Relaxed structures: I-4 Ni3P(110) on R3m GeTe(11-20)

2 cells of Ni3P(110) on 2 of GeTe(11-20), with [001] along [1-10-1]; the film is strained by +1.1% and −5.0% in the plane and +2.2% along its normal. The learned potential PET-MAD placed the film on the substrate, for up to three pairs of terminations. DFT then relaxed up to 6 Å on each side of the interface, with the rest of the substrate held and the rest of the film rigid, and the same atoms of each slab alone.

The strained slab of I-4 Ni3P(110) alone (48 Ni and 16 P atoms), relaxed in r2SCAN+rVV10:
64
Lattice="4.3195 0 0 0.562 12.0039 0 0 0 25.6" pbc="T T F"
Ni 2.905 3.608 7.205
Ni 1.026 9.61 7.204
P 0.724 4.229 7.342
Ni 1.994 5.924 7.319
P 3.165 10.231 7.341
Ni 4.434 11.926 7.318
Ni 0.754 2.11 7.592
Ni 3.195 8.112 7.592
P 2.863 1.628 7.995
P 0.985 7.63 7.996
Ni 4.049 5.833 8.406
Ni 2.17 11.835 8.406
Ni 3.961 3.355 9.366
Ni 1.854 4.503 9.388
Ni 2.082 9.358 9.365
Ni 4.295 10.505 9.387
Ni 3.912 0.823 9.802
Ni 2.033 6.825 9.802
Ni 1.756 2.001 9.914
Ni 4.196 8.003 9.914
Ni 4.003 5.506 10.81
Ni 2.125 11.508 10.81
P 0.848 3.675 11.133
P 3.289 9.677 11.133
P 2.716 1.099 11.7
Ni 3.041 3.275 11.719
P 0.838 7.101 11.7
Ni 1.163 9.277 11.719
Ni 0.564 1.619 12.091
Ni 1.923 5.333 12.139
Ni 3.005 7.621 12.091
Ni 4.364 11.335 12.139
Ni 0.694 3.612 13.468
Ni 4.129 5.94 13.517
Ni 3.135 9.614 13.468
Ni 2.251 11.942 13.517
Ni 2.942 2.015 13.823
Ni 1.063 8.017 13.823
P 2.876 4.206 13.866
P 0.997 10.208 13.866
P 0.756 1.649 14.472
P 3.197 7.65 14.472
Ni 1.891 5.852 14.8
Ni 4.331 11.854 14.8
Ni 1.844 3.334 15.65
Ni 4.285 9.336 15.65
Ni 4.044 4.489 15.769
Ni 2.165 10.49 15.769
Ni 1.736 0.805 16.191
Ni 3.89 1.975 16.228
Ni 4.176 6.807 16.191
Ni 2.012 7.977 16.228
Ni 1.883 5.514 17.184
Ni 4.323 11.516 17.184
P 2.963 3.667 17.595
P 1.084 9.669 17.595
Ni 0.843 3.196 17.952
Ni 3.284 9.198 17.952
P 0.578 1.092 18.2
Ni 4.133 5.338 18.238
P 3.018 7.094 18.2
Ni 2.254 11.34 18.238
Ni 2.776 1.643 18.363
Ni 0.897 7.645 18.363
